Relaxed structures: amorphous SiO2/HfO2 with an oxide layer of 75% Li and 25% Bi

Each slab has the added oxide between SiO2 below and HfO2 above. Learned potentials melted, quenched and relaxed it. DFT then relaxed only its middle, for up to 12 steps.

A slab (Bi2Hf24Li6O102Si24), relaxed in r2SCAN:
158
Lattice="10.5 0 0 0 10.5 0 0 0 28" pbc="T T F"
O 4.413 2.258 5.234
O 3.94 5.146 5.284
O 2.058 3.404 5.423
O 4.41 7.723 5.539
O 5.436 10.142 5.626
O 2.868 0.084 5.695
O 1.858 6.798 5.694
O 9.622 7.086 5.742
Si 3.628 3.621 5.768
O 0.536 1.276 5.932
O 7.02 7.79 5.9
Si 4.308 0.776 5.983
Si 3.434 6.524 6.02
O 0.703 9.109 6.113
Si 5.616 8.594 6.189
O 10.113 3.799 6.264
Si 0.883 2.815 6.352
O 7.891 5.193 6.373
Si 0.564 7.515 6.37
Si 1.424 10.497 6.432
Si 8.194 6.815 6.494
Si 8.693 3.921 7.037
O 8.135 2.381 7.085
O 3.928 3.719 7.357
O 4.317 1.161 7.575
O 3.536 6.479 7.63
O 5.439 8.671 7.806
O 1.507 2.741 7.869
O 0.491 7.145 7.967
O 1.609 0.13 8.053
O 6.822 0.281 8.103
O 8.406 7.182 8.074
Si 4.563 2.6 8.312
Si 7.302 1.797 8.369
O 6.127 2.892 8.409
O 8.848 4.271 8.598
Li 2.481 4.159 8.699
Si 1.221 1.483 8.856
O 10.121 1.574 8.977
Si 9.74 7.282 9.013
Si 6.03 9.64 8.957
Si 3.748 6.358 9.265
O 5.156 5.556 9.585
O 3.724 2.848 9.661
O 2.463 5.583 9.744
O 4.772 10.183 9.824
O 7.837 1.917 9.882
O 9.769 8.624 9.916
O 3.912 7.761 10.049
O 9.786 6.021 10.125
O 7.021 9.093 10.071
Si 8.912 4.63 10.156
O 1.713 1.337 10.387
Si 9.365 1.791 10.393
O 7.45 4.777 10.772
O 9.672 3.347 10.909
Si 4.228 9.066 10.9
Si 5.89 5.242 11.024
Li 1.465 5.173 11.142
O 9.598 0.468 11.263
Si 3.735 3.135 11.323
Si 9.552 9.317 11.4
O 2.861 9.66 11.446
O 5.225 3.788 11.545
Si 6.842 9.685 11.645
Si 2.439 0.686 11.734
Li 6.575 2.384 11.706
O 2.473 3.869 11.904
O 6.792 0.69 11.964
O 3.737 1.633 11.98
O 5.795 6.391 12.066
O 5.393 8.95 12.075
O 8.179 8.897 12.185
O 0.262 8.867 12.322
O 1.533 0.546 13.053
Li 2.25 3.419 13.739
Si 0.921 9.585 13.653
Hf 6.022 7.436 13.894
O 1.946 8.485 14.182
O 7.298 6.096 14.458
O 4.262 7.169 14.53
O 3.124 4.669 14.727
Hf 2.318 6.536 14.756
O 10.359 9.987 14.76
Li 9.101 6.574 14.917
O 0.396 5.739 15.026
O 6.734 8.966 15.051
Bi 7.111 4.447 16.017
O 5.045 2.967 16.313
O 9.177 3.405 16.421
O 1.611 1.092 16.539
O 8.668 0.852 16.643
Hf 3.765 4.406 16.625
O 2.431 6.436 16.665
Hf 7.215 9.891 16.741
Bi 3.45 10.06 16.748
Hf 10.457 10.32 16.742
O 5.357 5.707 16.779
O 8.686 5.97 16.755
O 5.476 0.403 16.86
Hf 10.475 4.792 16.853
O 1.787 3.866 16.985
O 9.114 8.836 17.204
O 1.355 9 17.405
O 6.787 8.339 17.969
O 7.028 3.265 18.093
O 3.872 8.405 18.099
Hf 5.384 2.024 18.159
Hf 1.73 2.145 18.227
Hf 8.769 2.215 18.215
Hf 5.339 6.982 18.315
Hf 8.613 7.229 18.273
Hf 2.038 7.441 18.325
O 3.615 3.227 18.444
O 0.169 6.281 18.543
O 3.437 0.703 18.608
O 0.006 3.379 18.583
O 0.034 0.78 18.671
O 7.141 0.773 18.767
Li 2.251 4.556 18.823
O 3.517 5.921 18.829
O 7.079 6.014 18.867
O 1.825 1.953 20.401
O 5.326 1.951 20.398
O 8.827 1.951 20.399
O 1.825 7.204 20.408
O 5.325 7.202 20.403
O 8.83 7.2 20.406
O 1.828 4.678 20.601
O 5.326 4.677 20.599
O 8.829 4.676 20.599
O 1.828 9.926 20.598
O 5.328 9.925 20.596
O 8.831 9.924 20.598
Hf 0.079 0.54 20.885
Hf 3.578 0.54 20.883
Hf 7.08 0.539 20.883
Hf 0.078 5.792 20.892
Hf 3.577 5.792 20.891
Hf 7.079 5.789 20.889
Hf 1.827 3.204 21.987
Hf 5.327 3.202 21.984
Hf 8.828 3.202 21.985
Hf 1.828 8.456 21.991
Hf 5.328 8.455 21.987
Hf 8.83 8.454 21.989
O 0.075 1.908 22.357
O 3.58 1.909 22.354
O 7.078 1.91 22.352
O 0.078 4.349 22.414
O 3.576 4.35 22.414
O 7.078 4.35 22.412
O 0.076 7.159 22.367
O 3.583 7.161 22.363
O 7.075 7.161 22.358
O 0.08 9.601 22.414
O 3.577 9.602 22.411
O 7.079 9.602 22.41

A slab (Bi2Hf24Li6O102Si24), relaxed in r2SCAN:
158
Lattice="10.5 0 0 0 10.5 0 0 0 28" pbc="T T F"
O 0.461 9.756 5.196
O 0.655 1.933 5.301
O 9.621 7.134 5.391
O 3.019 0.403 5.629
O 9.746 4.379 5.695
Si 1.363 0.512 5.805
Si 9.87 8.713 5.89
O 8.379 9.39 5.879
Si 10.28 2.947 6.286
Si 9.252 5.818 6.339
O 5.738 10.232 6.309
O 7.651 5.815 6.745
O 3.642 8.702 6.747
Si 4.124 10.233 6.686
O 8.962 2.128 6.824
O 4.944 6.432 6.823
Si 7.14 9.61 6.937
O 2.16 6.698 7.286
O 0.056 8.493 7.343
O 1.25 0.537 7.422
Si 6.43 6.566 7.537
Si 3.674 7.267 7.458
O 0.745 3.134 7.602
O 6.796 8.162 7.6
O 10.139 5.967 7.695
Si 0.728 7.141 7.938
O 7.773 0.113 8.05
O 4.055 0.388 8.18
Si 8.644 1.46 8.276
Si 0.999 1.764 8.459
O 7.665 2.655 8.74
O 4.887 2.663 9.113
O 6.143 5.999 9.059
O 3.961 7.389 9.053
O 10.04 1.357 9.161
Si 3.837 1.465 9.382
O 2.271 1.922 9.427
O 0.721 7.205 9.55
Si 6.412 2.731 9.746
Si 5.035 6.615 10.123
Li 3.886 9.15 10.093
O 2.124 9.348 10.37
O 6.624 1.271 10.491
Li 10.052 5.365 10.507
O 6.62 3.957 10.708
O 4.143 0.73 10.828
Si 1.361 8.048 10.835
O 5.458 7.897 11.049
Li 10.464 1.751 11.129
O 0.025 3.581 11.087
O 4.349 5.543 11.104
O 2.29 6.928 11.526
Si 5.582 0.959 11.713
Li 2.285 0.065 11.804
O 0.157 8.367 11.861
Si 3.154 5.776 12.231
O 2.28 4.411 12.321
O 6.04 10.057 12.327
O 0.836 0.993 12.496
Bi 7.608 3.226 12.461
Si 0.661 4.138 12.452
O 5.593 2.233 12.648
O 10.376 5.591 12.59
Si 5.382 8.598 12.569
O 7.759 5.329 12.7
O 3.849 8.838 13
Si 9.026 5.874 13.531
Si 10.48 8.323 13.486
O 3.621 6.2 13.727
O 6.229 7.786 13.693
O 0.411 3.377 13.848
O 9.141 7.459 13.782
Si 0.22 0.767 13.95
O 10.133 9.764 14.036
O 1.354 7.879 14.232
O 9.341 1.46 14.53
O 7.36 3.056 14.67
Hf 3.225 7.885 14.767
O 9.085 5.149 14.957
O 1.404 0.945 15.107
Bi 2.523 2.936 15.215
Si 6.439 8.379 15.226
O 4.915 1.64 15.252
O 7.525 9.554 15.258
Hf 9.462 3.261 15.497
O 4.965 9.063 15.492
Si 6.223 2.499 15.646
O 0.748 3.792 16.361
O 6.707 7.306 16.429
Hf 8.587 0.031 16.577
O 5.918 3.698 16.671
O 2.924 7.047 16.654
O 2.947 9.668 16.735
O 6.907 1.393 16.75
Li 8.586 5.824 16.789
O 10.29 9.464 16.783
Hf 4.612 0.306 16.86
O 3.215 4.4 16.886
O 10.027 1.553 16.964
O 2.982 1.714 17.006
O 10.331 6.625 17.029
Hf 1.29 0.288 17.274
Hf 1.52 5.557 17.333
O 8.685 3.837 17.41
Li 4.917 5.247 17.403
O 8.145 9.346 18.113
O 5.072 9.343 18.223
Hf 10.12 8.079 18.348
Hf 6.632 2.86 18.439
Hf 6.632 7.939 18.435
Hf 3.201 8.21 18.377
Hf 10.184 2.897 18.511
Hf 3.328 3.151 18.538
O 4.962 1.543 18.654
O 1.411 9.294 18.676
O 1.401 4.157 18.813
O 4.871 6.88 18.847
O 1.287 1.536 18.906
O 1.555 6.831 18.923
O 8.363 6.87 18.893
O 8.395 1.815 19.011
O 5.016 4.067 18.962
O 3.154 2.747 20.561
O 6.655 2.748 20.561
O 10.156 2.745 20.564
O 3.157 7.997 20.559
O 6.659 7.998 20.558
O 10.159 7.998 20.557
O 3.156 0.22 20.754
O 6.658 0.222 20.755
O 10.156 0.218 20.757
O 3.157 5.47 20.756
O 6.654 5.47 20.756
O 10.153 5.47 20.758
Hf 1.405 1.334 21.045
Hf 4.907 1.334 21.043
Hf 8.408 1.335 21.047
Hf 1.405 6.583 21.041
Hf 4.906 6.585 21.042
Hf 8.404 6.584 21.044
Hf 3.155 3.997 22.146
Hf 6.653 3.997 22.146
Hf 10.155 3.997 22.147
Hf 3.156 9.248 22.143
Hf 6.657 9.248 22.143
Hf 10.156 9.245 22.145
O 1.406 2.702 22.518
O 4.905 2.701 22.516
O 8.407 2.703 22.518
O 1.405 7.952 22.512
O 4.908 7.953 22.513
O 8.406 7.952 22.515
O 1.405 5.143 22.569
O 4.905 5.144 22.57
O 8.402 5.143 22.572
O 1.407 10.393 22.571
O 4.905 10.394 22.568
O 8.405 10.394 22.573

A slab (Bi2Hf24Li6O102Si24), relaxed in r2SCAN:
158
Lattice="10.5 0 0 0 10.5 0 0 0 28" pbc="T T F"
O 3.448 8.718 5.201
O 6.03 9.548 5.33
O 0.634 7.739 5.355
O 8.596 8.468 5.689
O 4.009 0.845 5.797
Si 2.166 7.961 5.926
Si 4.506 9.771 5.912
O 7.993 0.663 5.962
O 9.42 3.087 6.08
Si 7.485 9.611 6.103
O 9.349 5.873 6.172
O 2.666 6.396 6.153
Si 9.773 7.464 6.245
O 10.472 0.589 6.346
O 3.148 3.468 6.264
Si 9.185 1.55 6.64
Si 3.411 1.947 6.859
Si 9.834 4.478 6.886
Si 2.521 4.906 6.861
O 0.948 4.583 7.034
O 1.863 9.152 7.041
Si 1.078 0.036 7.402
O 2.069 1.305 7.518
O 4.611 9.432 7.509
O 7.209 9.273 7.666
O 10.144 7.732 7.822
O 8.902 1.745 8.24
O 4.399 2.02 8.157
O 3.348 5.159 8.218
O 9.188 4.302 8.374
Si 5.838 8.989 8.464
O 0.243 10.16 8.742
O 5.655 7.423 8.852
Si 10.284 8.615 9.162
Si 9.226 2.955 9.285
O 6.003 3.958 9.317
Si 4.919 2.748 9.483
Si 3.306 4.898 9.789
O 5.805 9.861 9.812
O 0.153 2.613 9.979
O 1.758 5.187 10.097
O 0.963 8.124 10.131
O 8.958 8.175 10.054
O 3.59 3.362 10.18
Si 4.98 7.287 10.399
O 3.5 8.041 10.363
O 5.674 1.782 10.491
O 8.188 3.249 10.49
O 7.482 5.859 10.473
Si 6.95 4.317 10.611
O 4.425 5.759 10.552
Si 8.657 6.84 10.99
Si 5.712 0.311 11.101
O 9.944 5.851 11.081
Si 2.148 8.037 11.195
Si 0.905 5.328 11.43
Si 0.543 2.32 11.533
O 5.784 7.853 11.633
O 1.863 1.392 11.697
O 7.131 0.226 11.949
O 4.343 0.148 11.964
O 6.255 4.102 12.047
O 9.762 1.46 12.125
O 1.718 6.661 12.122
O 0.815 3.856 12.166
O 2.123 9.296 12.222
Si 2.799 0.308 12.527
O 8.48 7.388 12.522
Si 8.409 0.841 12.819
Li 7.03 8.622 12.781
Li 5.061 7.706 13.39
Bi 10.141 8.367 13.436
Si 5.494 4.394 13.474
O 4.828 5.892 13.45
O 8.848 10.013 13.671
O 7.873 1.913 13.865
O 4.299 3.464 13.958
O 2.734 0.588 14.081
Bi 3.015 5.893 14.53
O 6.695 4.508 14.608
O 6.436 8.142 14.613
Li 7.219 6.381 14.818
Li 3.325 2.252 14.906
O 3.728 7.857 14.939
O 9.658 4.466 15.065
Li 7.859 9.247 15.218
Li 2.965 9.629 15.201
Hf 8.127 3.186 15.312
O 9.589 7.937 15.344
Hf 5.34 8.127 16.273
O 3.768 5.505 16.429
O 9.514 2.339 16.602
O 1.578 2.662 16.629
O 6.648 2.666 16.606
O 1.518 9.66 16.637
O 4.237 9.921 16.611
O 6.384 6.266 16.692
O 6.738 9.773 16.652
O 4.205 2.589 16.806
Hf 0.118 4.307 16.8
O 1.112 6.238 16.755
Hf 0.407 0.953 16.97
Hf 5.372 4.321 17.083
Hf 0.106 8.085 17.114
Hf 5.468 0.981 17.248
O 9.537 10.044 17.371
O 9.05 4.962 17.696
O 3.848 7.775 17.984
Hf 2.671 6.082 18.222
O 9.033 7.74 18.226
Hf 2.8 2.701 18.331
Hf 7.647 6.17 18.337
Hf 2.908 9.561 18.26
Hf 7.82 9.544 18.363
O 3.885 0.877 18.615
O 3.894 4.422 18.586
O 1.279 0.982 18.709
O 1.337 4.368 18.66
O 6.456 4.573 18.736
O 1.407 7.975 18.739
O 6.552 7.992 18.744
O 6.653 0.71 18.786
O 2.515 2.67 20.419
O 7.764 2.66 20.42
O 2.517 6.159 20.414
O 7.766 6.162 20.417
O 2.517 9.662 20.418
O 7.767 9.656 20.419
O 5.239 2.66 20.613
O 10.488 2.665 20.61
O 5.241 6.16 20.61
O 10.491 6.162 20.607
O 5.241 9.659 20.61
O 10.492 9.665 20.612
Hf 1.105 0.915 20.902
Hf 6.356 0.909 20.903
Hf 1.108 4.414 20.9
Hf 6.356 4.411 20.902
Hf 1.108 7.911 20.898
Hf 6.359 7.909 20.903
Hf 3.771 2.661 22.001
Hf 9.021 2.662 22.003
Hf 3.772 6.159 21.998
Hf 9.024 6.16 22
Hf 3.772 9.658 22
Hf 9.023 9.66 22.001
O 2.478 0.917 22.372
O 4.918 0.908 22.425
O 7.728 0.91 22.373
O 10.169 0.913 22.428
O 2.48 4.417 22.375
O 4.921 4.41 22.426
O 7.731 4.414 22.373
O 10.172 4.412 22.426
O 2.481 7.911 22.369
O 4.921 7.909 22.426
O 7.731 7.911 22.376
O 10.172 7.91 22.422

A slab (Bi2Hf24Li6O102Si24), relaxed in r2SCAN:
158
Lattice="10.5 0 0 0 10.5 0 0 0 28" pbc="T T F"
O 0.962 0.732 5.318
O 6.463 9.793 5.264
O 8.982 10.395 5.325
O 3.79 0.089 5.546
O 8.366 7.775 5.502
O 9.45 2.54 5.566
O 7.145 3.904 5.645
Si 7.912 9.303 5.843
Si 9.97 1.032 5.926
O 9.337 5.275 5.875
O 4.889 5.607 5.949
O 4.597 8.189 5.993
Si 5.062 9.721 6.103
Si 2.286 0.317 6.182
O 4.737 3.018 6.189
Si 8.681 3.822 6.213
Si 5.747 4.28 6.38
Si 9.066 6.73 6.557
Si 4.341 6.861 6.854
O 0.046 7.358 6.887
O 1.889 9.407 6.894
O 2.49 1.681 7.056
O 2.732 6.909 7.199
Si 3.699 2.698 7.378
O 9.979 0.842 7.542
Si 1.471 7.931 7.451
O 7.829 9.237 7.477
O 5.452 10.163 7.642
O 8.748 3.639 7.833
O 8.011 6.479 7.817
O 3.157 4.156 7.918
O 6.177 4.528 7.931
O 5.326 6.929 8.163
Si 6.609 5.971 8.538
Si 6.807 9.943 8.532
O 4.516 2.015 8.597
O 0.675 4.201 8.557
O 1.288 8.094 9.044
O 7.775 0.623 9.088
Si 9.409 0.755 9.063
Si 9.723 3.694 9.116
Si 2.158 4.056 9.199
O 3.326 10.361 9.498
O 9.782 2.187 9.748
Si 3.577 1.467 9.779
O 10.059 9.977 9.842
O 2.39 2.561 9.945
O 5.991 9.447 9.928
O 6.732 6.019 10.091
O 9.303 4.762 10.247
O 2.511 5.15 10.316
Si 0.387 8.63 10.265
Si 4.561 9.986 10.55
O 9.922 7.395 10.71
Li 5.789 7.319 10.979
O 4.521 1.09 11.103
Si 9.723 5.902 11.338
Li 6.835 4.864 11.504
O 1.387 9.002 11.493
O 4.089 8.883 11.604
Si 2.218 5.356 11.924
O 0.596 5.388 12.05
Li 4.518 3.06 12.348
O 6.338 3.287 12.345
O 2.772 6.846 12.329
O 8.525 5.913 12.418
Si 2.66 8.472 12.37
O 5.98 6.548 12.647
O 3.075 4.355 12.828
O 7.634 1.077 13.335
Si 7.404 6.785 13.287
O 7.874 8.32 13.31
Li 4.445 5.928 13.359
Si 6.996 2.569 13.595
O 2.61 9.032 13.85
O 8.283 3.464 14.175
Bi 1.238 0.659 14.436
Bi 7.949 9.954 14.626
O 5.851 2.508 14.788
Li 3.073 4.461 14.815
O 7.451 5.973 14.753
O 10.116 9.869 14.917
Si 8.584 4.815 14.954
O 10.011 5.586 14.969
Li 3.001 7.727 15.126
O 4.045 6.09 15.172
O 0.478 2.457 15.292
O 1.586 0.149 16.442
O 3.465 3.618 16.489
O 6.599 0.626 16.645
O 8.686 4.364 16.61
Hf 5.253 2.524 16.659
O 6.317 7.987 16.665
O 9.039 7.988 16.742
O 4.057 0.811 16.812
Hf 5.052 6.323 16.784
O 3.808 8.197 16.79
O 5.956 4.495 16.882
Hf 10.163 6.228 16.857
O 9.392 0.91 17.024
O 1.1 7.605 17.012
Hf 10.295 2.826 17.052
Hf 10.407 9.562 17.105
Hf 5.257 9.676 17.23
O 0.849 4.712 17.456
Hf 2.584 0.8 18.222
O 1.336 2.379 18.243
Hf 2.639 4.08 18.199
Hf 7.81 0.895 18.308
O 6.554 2.55 18.311
Hf 7.448 4.412 18.336
Hf 7.686 7.878 18.303
Hf 2.57 8.016 18.321
O 3.551 6.047 18.433
O 6.51 6.231 18.568
O 1.329 9.631 18.627
O 9.092 6.11 18.656
O 6.59 9.621 18.706
O 3.845 2.527 18.812
O 9.011 2.745 18.765
O 3.885 9.626 18.814
O 9.113 9.568 18.765
O 2.675 0.85 20.427
O 7.928 0.856 20.413
O 2.676 4.34 20.434
O 7.929 4.352 20.413
O 2.679 7.838 20.426
O 7.931 7.85 20.41
O 5.199 0.852 20.61
O 10.453 0.852 20.622
O 5.201 4.35 20.616
O 10.454 4.35 20.625
O 5.202 7.848 20.607
O 10.457 7.853 20.617
Hf 4.081 2.6 20.912
Hf 9.338 2.602 20.904
Hf 4.084 6.098 20.911
Hf 9.339 6.102 20.901
Hf 4.086 9.598 20.904
Hf 9.341 9.602 20.902
Hf 1.421 0.848 22.013
Hf 6.67 0.853 21.995
Hf 1.419 4.347 22.018
Hf 6.673 4.353 21.998
Hf 1.421 7.847 22.011
Hf 6.672 7.852 21.993
O 0.269 2.599 22.442
O 2.712 2.592 22.391
O 5.521 2.602 22.432
O 7.96 2.606 22.37
O 0.269 6.102 22.438
O 2.711 6.097 22.386
O 5.521 6.105 22.432
O 7.961 6.106 22.365
O 0.27 9.6 22.439
O 2.713 9.593 22.374
O 5.521 9.602 22.425
O 7.96 9.603 22.363

A slab (Bi2Hf24Li6O102Si24), relaxed in r2SCAN:
158
Lattice="10.5 0 0 0 10.5 0 0 0 28" pbc="T T F"
O 3.967 4.629 5.12
O 3.258 1.998 5.356
O 1.226 3.705 5.412
O 4.621 7.228 5.453
Si 2.859 3.557 5.715
O 6.643 5.344 5.783
Si 5.016 5.669 5.867
O 6.356 9.007 6.118
O 9.648 1.973 6.184
O 9.304 4.615 6.163
O 8.404 7.239 6.221
O 3.869 9.921 6.172
O 8.76 9.915 6.345
Si 10.417 3.417 6.394
Si 4.815 8.59 6.387
Si 8.084 5.656 6.548
Si 3.644 0.997 6.602
Si 7.81 8.662 6.75
Si 8.967 0.831 7.133
O 5.014 1.647 7.191
O 2.965 3.715 7.327
O 4.716 5.544 7.445
O 2.458 1.23 7.744
O 7.546 1.38 7.691
O 0.539 3.223 7.913
O 4.599 8.04 7.917
O 2.336 6.853 8.101
O 8.011 5.58 8.177
Si 6.07 1.26 8.338
Si 2.073 2.758 8.279
Si 3.93 6.607 8.343
O 9.85 0.458 8.427
O 7.625 8.585 8.383
O 5.637 10.237 8.706
O 10.43 6.488 8.901
O 0.984 8.976 8.992
Li 3.748 9.879 9.117
Si 1.221 7.376 9.151
Si 9.007 5.887 9.408
O 6.084 2.326 9.575
Si 10.494 10.121 9.605
O 2.582 2.891 9.77
O 4.083 6.104 9.862
Si 7.929 8.536 9.983
O 9.304 4.581 10.304
O 8.241 6.984 10.317
O 9.261 9.395 10.373
O 0.861 0.561 10.554
O 1.756 7.022 10.643
Li 5.386 10.286 10.706
O 3.399 10.24 11.02
Si 6.18 2.771 11.121
Si 3.019 6.102 11.092
O 6.813 8.994 11.135
Si 3.053 3.119 11.303
O 6.999 4.143 11.424
O 4.642 2.99 11.567
O 2.605 4.644 11.619
Si 2.07 0.421 11.678
Si 8.601 4.316 11.748
O 6.948 1.568 11.944
O 2.32 1.984 12.177
O 3.699 6.941 12.245
O 9.082 2.928 12.41
Li 2.892 8.802 12.573
O 8.997 5.536 12.702
Si 6.975 8.704 12.784
O 8.484 8.135 12.929
O 1.535 10.047 12.906
Si 8.176 1.732 13.067
Li 10.24 9.412 13.071
O 5.915 7.588 13.233
O 9.223 0.594 13.553
Si 9.183 6.835 13.642
Si 4.477 7.022 13.681
O 6.788 9.96 13.747
O 0.194 7.388 13.816
O 3.414 8.051 14.369
O 7.462 2.107 14.47
O 4.629 5.643 14.467
O 1.702 5.241 15.05
O 8.395 6.484 15.007
Bi 0.331 1.426 15.165
O 9.783 3.303 15.201
Hf 1.67 7.183 15.225
Hf 7.557 10.301 15.608
O 9.154 9.234 16.071
Hf 7.93 2.933 16.231
O 6.645 4.436 16.25
Hf 0.501 4.519 16.419
Hf 4.76 5.381 16.438
O 1.525 8.892 16.441
O 6.305 9.025 16.376
O 1.597 2.805 16.451
Bi 3.462 9.909 16.491
O 0.119 6.601 16.602
O 9.259 1.281 16.712
O 6.609 1.399 16.746
Hf 7.952 6.062 16.84
O 3.233 6.781 16.786
O 6.054 6.595 17.335
O 9.025 4.447 17.406
Hf 10.21 8.368 17.589
O 2.506 0.773 17.668
O 3.778 4.306 17.726
O 8.348 7.481 18.248
Hf 2.52 2.719 18.28
O 1.327 4.666 18.341
Hf 6.148 8.438 18.297
O 4.782 9.95 18.275
Hf 6.061 1.066 18.694
Hf 2.616 6.308 18.675
O 0.13 9.936 18.688
Hf 9.547 1.028 18.752
O 7.425 10.005 18.763
O 0.645 2.208 19.15
O 7.819 2.172 19.119
O 1.06 7.447 19.073
O 4.37 2.157 19.158
O 4.309 7.442 19.19
Li 9.94 4.728 19.311
Li 2.058 10.207 19.29
O 2.583 0.876 20.809
O 6.08 0.878 20.808
O 9.578 0.876 20.805
O 2.583 6.126 20.808
O 6.076 6.127 20.809
O 9.581 6.125 20.805
O 2.584 3.403 21
O 6.077 3.404 21.002
O 9.582 3.401 21
O 2.583 8.653 21.001
O 6.079 8.655 20.999
O 9.581 8.653 21
Hf 0.833 2.287 21.288
Hf 4.33 2.286 21.292
Hf 7.83 2.287 21.289
Hf 0.831 7.538 21.286
Hf 4.331 7.536 21.29
Hf 7.83 7.538 21.289
Hf 2.583 4.873 22.391
Hf 6.08 4.872 22.393
Hf 9.582 4.873 22.388
Hf 2.583 10.122 22.392
Hf 6.081 10.123 22.391
Hf 9.582 10.125 22.389
O 0.827 0.918 22.762
O 4.335 0.917 22.767
O 7.833 0.917 22.764
O 0.834 3.725 22.815
O 4.329 3.722 22.823
O 7.83 3.723 22.815
O 0.828 6.167 22.758
O 4.331 6.166 22.765
O 7.833 6.164 22.759
O 0.833 8.977 22.813
O 4.332 8.974 22.819
O 7.83 8.975 22.815

A slab (Bi2Hf24Li6O102Si24), relaxed in r2SCAN:
158
Lattice="10.5 0 0 0 10.5 0 0 0 28" pbc="T T F"
O 2.502 4.258 5.183
O 5.231 5.897 5.406
O 10.445 3.09 5.602
Si 3.899 4.96 5.833
O 7.493 2.953 6.027
O 7.966 6.501 6.062
Si 1.437 3.488 6.197
O 4.702 3.563 6.161
Si 9.06 3.06 6.542
Si 6.396 6.218 6.549
O 0.376 6.528 6.575
O 3.147 6.063 6.806
O 2.119 2.193 6.861
Si 6.14 3.351 6.91
Si 9.309 6.097 6.945
O 9.16 4.525 7.187
O 5.918 7.503 7.405
O 6.425 4.864 7.487
Si 1.668 5.991 7.496
O 9.197 1.808 7.576
O 1.319 4.409 7.556
O 5.834 2.175 7.979
O 5.696 10.062 8.144
O 3.481 0.656 8.225
Si 2.323 1.757 8.413
O 9.209 6.753 8.393
Si 5.029 0.92 8.644
Si 6.169 8.598 8.565
O 7.749 8.847 8.756
O 0.892 1.212 8.935
O 1.892 6.64 8.975
Si 9.854 1.72 9.058
Li 8.223 4.575 9.178
O 9.895 3.288 9.529
Si 8.784 7.859 9.513
O 2.88 2.519 9.758
O 8.915 0.802 9.957
O 5.637 8.219 10.066
O 5.037 1.144 10.242
O 7.047 3.792 10.292
O 9.797 8.872 10.28
Si 2.059 6.229 10.552
O 7.897 7.079 10.639
O 1.272 4.811 10.736
Li 5.271 4.523 10.817
Si 10.49 3.906 10.932
O 3.569 6.048 10.999
Si 3.848 1.955 11.053
Si 9.029 10.118 11.067
Si 6.784 8.112 11.289
O 9.213 4.707 11.526
O 1.252 7.285 11.489
O 7.576 9.526 11.512
Li 4.216 7.673 11.65
Si 7.767 3.876 11.697
O 0.371 2.616 11.815
O 4.262 3.271 11.81
O 3.274 0.877 12.168
O 9.769 0.31 12.325
Li 3.261 4.752 12.393
O 8.292 2.512 12.477
O 5.95 7.586 12.527
O 6.758 4.766 12.616
O 2.882 8.842 12.671
Si 9.774 1.877 12.784
Si 1.6 7.851 12.984
Si 3.51 10.223 13.342
O 0.327 8.543 13.679
O 5.055 9.996 13.748
Si 5.845 4.571 13.947
O 2.157 6.66 13.9
O 4.219 4.779 13.979
O 8.336 7.944 14.22
O 10.288 2.29 14.251
O 6.008 3.037 14.453
Li 8.313 6.036 14.568
Bi 6.186 8.202 14.62
O 2.632 0.043 14.678
Bi 3.83 2.772 14.787
Si 9.631 8.796 14.775
O 6.391 5.709 14.95
O 1.769 4.088 14.956
O 9.612 4.792 14.993
O 9.249 10.349 15.007
Si 0.213 3.618 15.109
Li 7.496 2.451 15.4
Hf 2.383 6.08 15.78
O 10.042 8.446 16.343
O 2.087 8.004 16.449
O 4.446 3.684 16.62
O 4.198 6.307 16.62
O 0.004 3.197 16.672
O 4.428 9.066 16.727
Hf 2.515 10.003 16.65
O 7.432 1.117 16.766
O 7.598 3.814 16.857
O 0.718 5.88 16.889
O 7.77 6.338 16.853
O 7.385 9.109 16.867
O 3.89 1.035 17.11
Hf 5.963 5.241 17.06
Hf 9.191 10.335 17.059
Hf 9.355 5.08 17.198
O 0.836 0.576 17.259
Hf 5.806 10.412 17.406
Hf 0.763 7.563 18.238
Hf 4.02 7.663 18.313
Hf 0.486 2.288 18.388
Hf 7.579 2.483 18.376
Hf 4.205 2.633 18.35
Hf 7.727 7.72 18.371
O 5.877 6.654 18.499
O 9.214 1.276 18.565
O 9.477 6.556 18.637
O 2.303 3.198 18.677
O 2.417 6.572 18.732
O 2.407 9.196 18.697
O 5.849 1.4 18.761
O 9.39 3.803 18.831
O 5.831 3.947 18.776
O 9.339 9.111 18.758
O 5.855 9.142 18.902
O 0.61 2.695 20.47
O 4.107 2.695 20.47
O 7.609 2.697 20.469
O 0.611 7.945 20.472
O 4.108 7.945 20.473
O 7.612 7.946 20.472
O 0.615 5.222 20.667
O 4.114 5.221 20.666
O 7.615 5.223 20.664
O 0.613 10.471 20.666
O 4.113 10.471 20.666
O 7.614 10.472 20.663
Hf 2.364 4.106 20.956
Hf 5.864 4.108 20.954
Hf 9.364 4.109 20.954
Hf 2.363 9.357 20.958
Hf 5.863 9.359 20.955
Hf 9.363 9.358 20.956
Hf 0.614 1.444 22.054
Hf 4.114 1.444 22.055
Hf 7.614 1.444 22.053
Hf 0.616 6.693 22.057
Hf 4.116 6.691 22.057
Hf 7.615 6.693 22.056
O 2.36 2.736 22.429
O 5.861 2.738 22.425
O 9.361 2.738 22.426
O 2.361 7.986 22.432
O 5.861 7.987 22.428
O 9.363 7.988 22.43
O 2.364 0.295 22.48
O 5.865 0.296 22.479
O 9.364 0.296 22.48
O 2.366 5.545 22.481
O 5.866 5.546 22.48
O 9.365 5.546 22.48
